Relaxed surfaces of Ti3Nb2Ge3 (P63/mcm)

Miller indices refer to the conventional cell with roughly a = 7.7 Å, c = 5.4 Å. A slab's termination, or an adsorbate's site, needn't be the most stable one. Unless it was free, the lattice is the bulk crystal's, which may come from another functional.

A (0001) slab (12 Ge, 8 Nb and 12 Ti atoms), relaxed in RPBE:
32
Lattice="7.7204 0 0 -3.8602 6.6861 0 0 0 25.5007" pbc="T T F"
Nb 3.86 2.229 7.538
Ge 1.449 2.583 8.562
Ge -2.347 4.14 8.562
Ge 0.899 6.649 8.562
Ti 2.037 0.032 8.975
Ti 6.674 1.748 8.975
Ti 2.869 4.906 8.975
Nb 0 4.457 9.948
Nb 3.86 2.229 10.075
Ti 5.74 0.007 11.375
Ti 0.996 1.711 11.375
Ti 4.844 4.968 11.375
Ge -1.477 2.587 11.457
Ge 2.359 4.114 11.457
Ge -0.882 6.672 11.457
Nb 0 4.457 12.718
Nb 3.86 2.229 12.783
Ge 4.742 0.014 14.044
Ge 1.502 2.572 14.044
Ge 5.337 4.099 14.044
Ti -0.984 1.718 14.126
Ti 2.864 4.975 14.126
Ti -1.88 6.679 14.126
Nb 0 4.457 15.426
Nb 3.86 2.229 15.553
Ti 0.991 1.78 16.526
Ti -2.814 4.938 16.526
Ti 1.823 6.654 16.526
Ge 2.962 0.037 16.939
Ge 6.207 2.546 16.939
Ge 2.412 4.103 16.939
Nb 0 4.457 17.962

A (0001) slab with H added as an adsorbate (12 Ge, 1 H, 8 Nb and 12 Ti atoms), relaxed in RPBE with the first 17 atoms held:
33
Lattice="7.7204 0 0 -3.8602 6.6861 0 0 0 25.5007" pbc="T T F"
Nb 3.86 2.229 6.288
Ge 1.449 2.583 7.312
Ge -2.347 4.14 7.312
Ge 0.899 6.649 7.312
Ti 2.037 0.032 7.725
Ti 6.674 1.748 7.725
Ti 2.869 4.906 7.725
Nb 0 4.457 8.698
Nb 3.86 2.229 8.825
Ti 5.74 0.007 10.125
Ti 0.996 1.711 10.125
Ti 4.844 4.968 10.125
Ge -1.477 2.587 10.207
Ge 2.359 4.114 10.207
Ge -0.882 6.672 10.207
Nb 3.86 2.229 11.533
Nb 0 4.457 11.468
Ge 4.743 0.017 12.815
Ge 1.502 2.57 12.815
Ge 5.334 4.101 12.815
Ti -0.983 1.725 12.854
Ti 2.858 4.973 12.854
Ti -1.876 6.676 12.854
Nb 0 4.458 14.158
Nb 3.86 2.23 14.29
Ti 0.909 1.626 15.267
Ti -2.908 5.088 15.267
Ti 1.998 6.663 15.267
Ge 3.052 0.039 15.66
Ge 6.161 2.626 15.661
Ge 2.366 4.025 15.66
H -0.001 0.001 15.944
Nb -0.001 4.459 16.702

A (0001) slab with H added as an adsorbate (12 Ge, 1 H, 8 Nb and 12 Ti atoms), relaxed in RPBE with the first 17 atoms held:
33
Lattice="7.7204 0 0 -3.8602 6.6861 0 0 0 25.5007" pbc="T T F"
Nb 3.86 2.229 6.288
Ge 1.449 2.583 7.312
Ge -2.347 4.14 7.312
Ge 0.899 6.649 7.312
Ti 2.037 0.032 7.725
Ti 6.674 1.748 7.725
Ti 2.869 4.906 7.725
Nb 0 4.457 8.698
Nb 3.86 2.229 8.825
Ti 5.74 0.007 10.125
Ti 0.996 1.711 10.125
Ti 4.844 4.968 10.125
Ge -1.477 2.587 10.207
Ge 2.359 4.114 10.207
Ge -0.882 6.672 10.207
Nb 3.86 2.229 11.533
Nb 0 4.457 11.468
Ge 4.732 0.009 12.788
Ti -0.974 1.694 12.81
Ge 1.506 2.563 12.776
Ti -1.894 6.667 12.848
Ge 5.334 4.1 12.854
Ti 2.847 4.973 12.859
Nb 0.012 4.426 14.185
Nb 3.866 2.225 14.298
Ti 1.021 1.747 15.246
Ti 1.876 6.587 15.245
Ti -2.725 4.875 15.481
Ge 3.015 0.04 15.596
Ge 6.247 2.437 15.583
Ge 2.411 4.062 15.732
Nb -0.167 4.439 16.716
H -2.018 4.658 17.226

A (0001) slab with OH added as an adsorbate (12 Ge, 1 H, 8 Nb, 1 O and 12 Ti atoms), relaxed in RPBE with the first 17 atoms held:
34
Lattice="7.7204 0 0 -3.8602 6.6861 0 0 0 25.5007" pbc="T T F"
Nb 3.86 2.229 6.288
Ge 1.449 2.583 7.312
Ge -2.347 4.14 7.312
Ge 0.899 6.649 7.312
Ti 2.037 0.032 7.725
Ti 6.674 1.748 7.725
Ti 2.869 4.906 7.725
Nb 0 4.457 8.698
Nb 3.86 2.229 8.825
Ti 5.74 0.007 10.125
Ti 0.996 1.711 10.125
Ti 4.844 4.968 10.125
Ge -1.477 2.587 10.207
Ge 2.359 4.114 10.207
Ge -0.882 6.672 10.207
Nb 3.86 2.229 11.533
Nb 0 4.457 11.468
Ge 4.746 0.014 12.815
Ge 1.499 2.569 12.814
Ge 5.335 4.103 12.815
Ti -0.983 1.722 12.894
Ti 2.86 4.974 12.895
Ti -1.877 6.676 12.895
Nb 0 4.457 14.14
Nb 3.86 2.229 14.267
Ti 0.899 1.633 15.291
Ti -2.894 5.09 15.292
Ti 1.995 6.648 15.292
Ge 3.119 0.043 15.647
Ge 6.124 2.68 15.648
Ge 2.337 3.963 15.647
O 0 0 16.341
Nb 0 4.458 16.686
H 0.002 0.006 17.312

A (0001) slab with OH added as an adsorbate (12 Ge, 1 H, 8 Nb, 1 O and 12 Ti atoms), relaxed in RPBE with the first 17 atoms held:
34
Lattice="7.7204 0 0 -3.8602 6.6861 0 0 0 25.5007" pbc="T T F"
Nb 3.86 2.229 6.288
Ge 1.449 2.583 7.312
Ge -2.347 4.14 7.312
Ge 0.899 6.649 7.312
Ti 2.037 0.032 7.725
Ti 6.674 1.748 7.725
Ti 2.869 4.906 7.725
Nb 0 4.457 8.698
Nb 3.86 2.229 8.825
Ti 5.74 0.007 10.125
Ti 0.996 1.711 10.125
Ti 4.844 4.968 10.125
Ge -1.477 2.587 10.207
Ge 2.359 4.114 10.207
Ge -0.882 6.672 10.207
Nb 3.86 2.229 11.533
Nb 0 4.457 11.468
Ge 4.737 0.006 12.782
Ti -0.969 1.69 12.788
Ge 1.51 2.558 12.775
Ti -1.892 6.659 12.848
Ge 5.336 4.096 12.878
Ti 2.852 4.971 12.857
Nb 0.017 4.417 14.17
Nb 3.871 2.22 14.306
Ti 1.041 1.712 15.242
Ti 1.885 6.566 15.239
Ge 6.285 2.408 15.502
Ge 3.032 0.015 15.566
Ti -2.75 4.878 15.594
Ge 2.384 4.037 15.723
Nb -0.152 4.413 16.729
O -2.174 4.623 17.559
H 5.137 3.832 17.951

A (10-12) slab (24 Ge, 16 Nb and 24 Ti atoms), relaxed in RPBE:
64
Lattice="7.7204 0 0 0 14.4065 0 0 0 24.1427" pbc="T T F"
Ge 6.215 1.826 7.495
Ge 5.366 9.029 7.495
Nb 0.064 3.959 7.998
Nb 3.796 11.162 7.998
Ge 0.943 6.577 8.116
Ge 2.917 13.78 8.116
Ti 0.661 0.736 8.415
Ti 3.199 7.939 8.415
Ti 5.971 6.764 8.56
Ti 5.609 13.967 8.56
Nb 3.77 1.913 8.713
Nb 0.091 9.116 8.713
Ge 5.283 4.243 9.004
Ge 6.297 11.446 9.004
Ti 2.815 5.102 9.23
Ti 1.045 12.305 9.23
Ge 1.466 2.817 9.9
Ge 2.394 10.021 9.9
Ti 6.667 2.118 10.258
Ti 4.913 9.322 10.258
Nb 7.671 5.1 10.363
Nb 3.91 12.303 10.363
Ti 2.001 0.407 10.85
Ti 1.859 7.61 10.85
Ge 4.721 0.501 10.884
Ge 6.86 7.704 10.884
Nb 3.849 3.097 11.178
Nb 0.011 10.3 11.178
Ti 4.728 6.195 11.316
Ti 6.853 13.399 11.316
Ge 2.293 5.238 11.873
Ge 1.567 12.441 11.873
Ge 6.153 3.96 12.27
Ge 5.427 11.163 12.27
Ti 0.868 3.002 12.827
Ti 2.992 10.206 12.827
Nb 7.709 6.101 12.965
Nb 3.872 13.304 12.965
Ge 2.999 1.493 13.259
Ti 5.719 1.588 13.293
Ge 0.861 8.697 13.259
Ti 5.862 8.791 13.293
Nb 3.81 4.098 13.779
Nb 0.05 11.301 13.779
Ti 2.807 7.079 13.885
Ti 1.053 14.283 13.885
Ge 5.326 6.38 14.243
Ge 6.255 13.584 14.243
Ti 6.675 4.096 14.913
Ti 4.905 11.299 14.913
Ge 1.423 4.955 15.139
Ge 2.437 12.158 15.139
Nb 3.951 0.082 15.429
Nb 7.63 7.285 15.429
Ti 2.111 2.434 15.582
Ti 1.749 9.637 15.582
Ti 7.06 1.259 15.728
Ti 4.521 8.462 15.728
Ge 4.804 2.621 16.027
Ge 6.777 9.824 16.027
Nb 3.924 5.239 16.144
Nb 7.656 12.442 16.144
Ge 1.505 0.169 16.648
Ge 2.355 7.372 16.648

A (10-12) slab with H added as an adsorbate (24 Ge, 1 H, 16 Nb and 24 Ti atoms), relaxed in RPBE with the first 32 atoms held:
65
Lattice="7.7204 0 0 0 14.4065 0 0 0 24.1427" pbc="T T F"
Ge 6.215 1.826 6.245
Ge 5.366 9.029 6.245
Nb 0.064 3.959 6.748
Nb 3.796 11.162 6.748
Ge 0.943 6.577 6.866
Ge 2.917 13.78 6.866
Ti 0.661 0.736 7.165
Ti 3.199 7.939 7.165
Ti 5.971 6.764 7.31
Ti 5.609 13.967 7.31
Nb 3.77 1.913 7.463
Nb 0.091 9.116 7.463
Ge 5.283 4.243 7.754
Ge 6.297 11.446 7.754
Ti 2.815 5.102 7.98
Ti 1.045 12.305 7.98
Ge 1.466 2.817 8.65
Ge 2.394 10.021 8.65
Ti 6.667 2.118 9.008
Ti 4.913 9.322 9.008
Nb 7.671 5.1 9.113
Nb 3.91 12.303 9.113
Ti 2.001 0.407 9.6
Ge 4.721 0.501 9.634
Ti 1.859 7.61 9.6
Ge 6.86 7.704 9.634
Nb 3.849 3.097 9.928
Nb 0.011 10.3 9.928
Ti 4.728 6.195 10.066
Ti 6.853 13.399 10.066
Ge 2.293 5.238 10.623
Ge 1.567 12.441 10.623
Ge 6.155 3.96 11.023
Ge 5.42 11.17 11.047
Ti 2.979 10.207 11.523
Ti 0.87 3.007 11.573
Nb 0.001 6.102 11.715
Nb 3.868 13.319 11.699
Ge 2.998 1.5 12.007
Ti 5.725 1.581 12.047
Ge 0.865 8.706 12.022
Ti 5.862 8.789 12.049
Nb 3.812 4.098 12.534
Nb 0.035 11.301 12.52
Ti 2.825 7.088 12.627
Ti 1.019 14.315 12.597
Ge 5.345 6.367 12.983
Ge 6.234 13.56 12.989
Ti 6.691 4.079 13.666
Ti 4.837 11.23 13.739
Ge 2.382 12.235 13.821
Ge 1.438 4.964 13.914
Nb 3.953 0.092 14.165
Nb 7.641 7.286 14.178
Ti 2.094 2.431 14.33
Ti 1.882 9.664 14.313
Ti 7.044 1.236 14.489
Ti 4.56 8.419 14.507
Ge 6.841 9.809 14.746
Ge 4.799 2.613 14.778
Nb 3.97 5.232 14.901
H 3.734 10.073 14.939
Nb 7.623 12.439 14.899
Ge 1.504 0.145 15.381
Ge 2.354 7.324 15.369

A (10-12) slab with H added as an adsorbate (24 Ge, 1 H, 16 Nb and 24 Ti atoms), relaxed in RPBE with the first 32 atoms held:
65
Lattice="7.7204 0 0 0 14.4065 0 0 0 24.1427" pbc="T T F"
Ge 6.215 1.826 6.245
Ge 5.366 9.029 6.245
Nb 0.064 3.959 6.748
Nb 3.796 11.162 6.748
Ge 0.943 6.577 6.866
Ge 2.917 13.78 6.866
Ti 0.661 0.736 7.165
Ti 3.199 7.939 7.165
Ti 5.971 6.764 7.31
Ti 5.609 13.967 7.31
Nb 3.77 1.913 7.463
Nb 0.091 9.116 7.463
Ge 5.283 4.243 7.754
Ge 6.297 11.446 7.754
Ti 2.815 5.102 7.98
Ti 1.045 12.305 7.98
Ge 1.466 2.817 8.65
Ge 2.394 10.021 8.65
Ti 6.667 2.118 9.008
Ti 4.913 9.322 9.008
Nb 7.671 5.1 9.113
Nb 3.91 12.303 9.113
Ti 2.001 0.407 9.6
Ge 4.721 0.501 9.634
Ti 1.859 7.61 9.6
Ge 6.86 7.704 9.634
Nb 3.849 3.097 9.928
Nb 0.011 10.3 9.928
Ti 4.728 6.195 10.066
Ti 6.853 13.399 10.066
Ge 2.293 5.238 10.623
Ge 1.567 12.441 10.623
Ge 6.164 3.963 11.02
Ge 5.433 11.169 11.033
Ti 0.899 3.019 11.555
Ti 3.007 10.206 11.595
Nb 7.709 6.109 11.718
Nb 3.837 13.302 11.716
Ge 3.022 1.486 12.041
Ti 5.732 1.603 12.041
Ge 0.871 8.707 12.001
Ti 5.874 8.798 12.057
Nb 3.82 4.099 12.523
Ti 2.807 7.078 12.632
Nb 0.069 11.311 12.556
Ti 1.018 14.325 12.58
Ge 6.267 13.562 12.771
Ge 5.333 6.379 13.025
Ti 6.683 4.077 13.665
Ti 4.874 11.335 13.676
Ge 1.418 4.951 13.893
Ge 2.368 12.204 13.97
Nb 7.639 7.321 14.167
Ti 2.118 2.444 14.338
Ti 1.779 9.626 14.331
Nb 4.088 14.379 14.259
Ti 4.511 8.487 14.47
Ti 6.97 1.061 14.587
Ge 4.794 2.593 14.728
Ge 6.773 9.87 14.759
Nb 3.913 5.201 14.901
Nb 7.345 12.625 14.934
Ge 1.559 0.109 15.328
Ge 2.366 7.353 15.398
H 5.952 14.03 15.494

A (10-12) slab with OH added as an adsorbate (24 Ge, 1 H, 16 Nb, 1 O and 24 Ti atoms), relaxed in RPBE with the first 32 atoms held:
66
Lattice="7.7204 0 0 0 14.4065 0 0 0 24.1427" pbc="T T F"
Ge 6.215 1.826 6.245
Ge 5.366 9.029 6.245
Nb 0.064 3.959 6.748
Nb 3.796 11.162 6.748
Ge 0.943 6.577 6.866
Ge 2.917 13.78 6.866
Ti 0.661 0.736 7.165
Ti 3.199 7.939 7.165
Ti 5.971 6.764 7.31
Ti 5.609 13.967 7.31
Nb 3.77 1.913 7.463
Nb 0.091 9.116 7.463
Ge 5.283 4.243 7.754
Ge 6.297 11.446 7.754
Ti 2.815 5.102 7.98
Ti 1.045 12.305 7.98
Ge 1.466 2.817 8.65
Ge 2.394 10.021 8.65
Ti 6.667 2.118 9.008
Ti 4.913 9.322 9.008
Nb 7.671 5.1 9.113
Nb 3.91 12.303 9.113
Ti 2.001 0.407 9.6
Ge 4.721 0.501 9.634
Ti 1.859 7.61 9.6
Ge 6.86 7.704 9.634
Nb 3.849 3.097 9.928
Nb 0.011 10.3 9.928
Ti 4.728 6.195 10.066
Ti 6.853 13.399 10.066
Ge 2.293 5.238 10.623
Ge 1.567 12.441 10.623
Ge 6.155 3.958 11.023
Ge 5.409 11.163 11.064
Ti 2.96 10.229 11.521
Ti 0.869 3 11.569
Nb 0.01 6.095 11.712
Nb 3.876 13.328 11.689
Ge 3.003 1.503 12.012
Ti 5.73 1.58 12.04
Ge 0.865 8.704 12.026
Ti 5.856 8.8 12.099
Nb 3.814 4.096 12.536
Nb 0.025 11.301 12.507
Ti 2.843 7.1 12.63
Ti 1.012 14.335 12.581
Ge 5.346 6.354 12.938
Ge 6.238 13.56 12.985
Ti 6.701 4.074 13.666
Ti 4.858 11.243 13.801
Ge 2.359 12.254 13.759
Ge 1.456 4.967 13.941
Nb 3.955 0.069 14.166
Nb 7.617 7.269 14.172
Ti 2.074 2.422 14.33
Ti 1.912 9.653 14.311
Ti 7.05 1.239 14.481
Ti 4.63 8.311 14.603
Ge 4.795 2.596 14.759
Ge 6.931 9.806 14.75
Nb 4.05 5.238 14.915
Nb 7.625 12.423 14.896
Ge 2.307 7.192 15.337
O 3.778 10.076 15.323
Ge 1.502 0.135 15.379
H 3.863 10.4 16.233

A (10-12) slab with OH added as an adsorbate (24 Ge, 1 H, 16 Nb, 1 O and 24 Ti atoms), relaxed in RPBE with the first 32 atoms held:
66
Lattice="7.7204 0 0 0 14.4065 0 0 0 24.1427" pbc="T T F"
Ge 6.215 1.826 6.245
Ge 5.366 9.029 6.245
Nb 0.064 3.959 6.748
Nb 3.796 11.162 6.748
Ge 0.943 6.577 6.866
Ge 2.917 13.78 6.866
Ti 0.661 0.736 7.165
Ti 3.199 7.939 7.165
Ti 5.971 6.764 7.31
Ti 5.609 13.967 7.31
Nb 3.77 1.913 7.463
Nb 0.091 9.116 7.463
Ge 5.283 4.243 7.754
Ge 6.297 11.446 7.754
Ti 2.815 5.102 7.98
Ti 1.045 12.305 7.98
Ge 1.466 2.817 8.65
Ge 2.394 10.021 8.65
Ti 6.667 2.118 9.008
Ti 4.913 9.322 9.008
Nb 7.671 5.1 9.113
Nb 3.91 12.303 9.113
Ti 2.001 0.407 9.6
Ge 4.721 0.501 9.634
Ti 1.859 7.61 9.6
Ge 6.86 7.704 9.634
Nb 3.849 3.097 9.928
Nb 0.011 10.3 9.928
Ti 4.728 6.195 10.066
Ti 6.853 13.399 10.066
Ge 2.293 5.238 10.623
Ge 1.567 12.441 10.623
Ge 6.155 3.971 11.014
Ge 5.413 11.158 11.065
Ti 0.873 2.996 11.574
Ti 2.977 10.2 11.562
Nb 7.712 6.097 11.718
Nb 3.869 13.313 11.721
Ge 3.023 1.499 12.02
Ti 5.712 1.619 12.03
Ge 0.855 8.695 12.008
Ti 5.852 8.772 12.027
Nb 3.811 4.099 12.527
Nb 0.047 11.308 12.54
Ti 2.81 7.083 12.629
Ti 1.093 14.307 12.612
Ge 6.322 13.625 12.801
Ge 5.331 6.372 13.012
Ti 6.683 4.071 13.659
Ti 4.907 11.422 13.803
Ge 1.427 4.939 13.898
Ge 2.372 12.16 13.864
Nb 7.638 7.283 14.175
Nb 4.036 14.391 14.215
Ti 2.115 2.402 14.334
Ti 1.766 9.641 14.331
Ti 7.096 1.265 14.435
Ti 4.51 8.468 14.464
Ge 4.802 2.58 14.75
Ge 6.779 9.8 14.716
Nb 3.923 5.211 14.897
Nb 7.483 12.527 14.899
Ge 1.525 0.083 15.388
Ge 2.364 7.366 15.395
O 5.275 12.848 15.49
H 4.886 12.456 16.293

A (10-12) slab with OH added as an adsorbate (24 Ge, 1 H, 16 Nb, 1 O and 24 Ti atoms), relaxed in RPBE with the first 32 atoms held:
66
Lattice="7.7204 0 0 0 14.4065 0 0 0 24.1427" pbc="T T F"
Ge 6.215 1.826 6.245
Ge 5.366 9.029 6.245
Nb 0.064 3.959 6.748
Nb 3.796 11.162 6.748
Ge 0.943 6.577 6.866
Ge 2.917 13.78 6.866
Ti 0.661 0.736 7.165
Ti 3.199 7.939 7.165
Ti 5.971 6.764 7.31
Ti 5.609 13.967 7.31
Nb 3.77 1.913 7.463
Nb 0.091 9.116 7.463
Ge 5.283 4.243 7.754
Ge 6.297 11.446 7.754
Ti 2.815 5.102 7.98
Ti 1.045 12.305 7.98
Ge 1.466 2.817 8.65
Ge 2.394 10.021 8.65
Ti 6.667 2.118 9.008
Ti 4.913 9.322 9.008
Nb 7.671 5.1 9.113
Nb 3.91 12.303 9.113
Ti 2.001 0.407 9.6
Ge 4.721 0.501 9.634
Ti 1.859 7.61 9.6
Ge 6.86 7.704 9.634
Nb 3.849 3.097 9.928
Nb 0.011 10.3 9.928
Ti 4.728 6.195 10.066
Ti 6.853 13.399 10.066
Ge 2.293 5.238 10.623
Ge 1.567 12.441 10.623
Ge 6.157 3.957 11.021
Ge 5.429 11.164 11.035
Ti 0.877 3.011 11.564
Ti 2.987 10.211 11.601
Nb 7.705 6.105 11.715
Nb 3.866 13.31 11.71
Ge 3.004 1.503 12.001
Ti 5.725 1.582 12.045
Ge 0.856 8.705 12.009
Ti 5.852 8.781 12.022
Nb 3.815 4.098 12.529
Nb 0.05 11.307 12.533
Ti 2.803 7.081 12.632
Ti 1.026 14.327 12.568
Ge 5.327 6.376 13.007
Ge 6.273 13.571 12.968
Ti 6.678 4.078 13.664
Ti 4.875 11.337 13.68
Ge 1.416 4.945 13.879
Ge 2.364 12.223 13.93
Nb 3.971 0.079 14.148
Nb 7.635 7.284 14.175
Ti 2.108 2.437 14.318
Ti 1.762 9.658 14.326
Ti 7.019 1.198 14.532
Ti 4.5 8.479 14.456
Ge 6.758 9.799 14.663
Ge 4.789 2.623 14.786
Nb 3.907 5.237 14.894
Nb 7.422 12.557 15.164
Ge 1.534 0.118 15.315
Ge 2.355 7.384 15.394
O 6.758 12.438 16.968
H 6.075 11.943 17.442
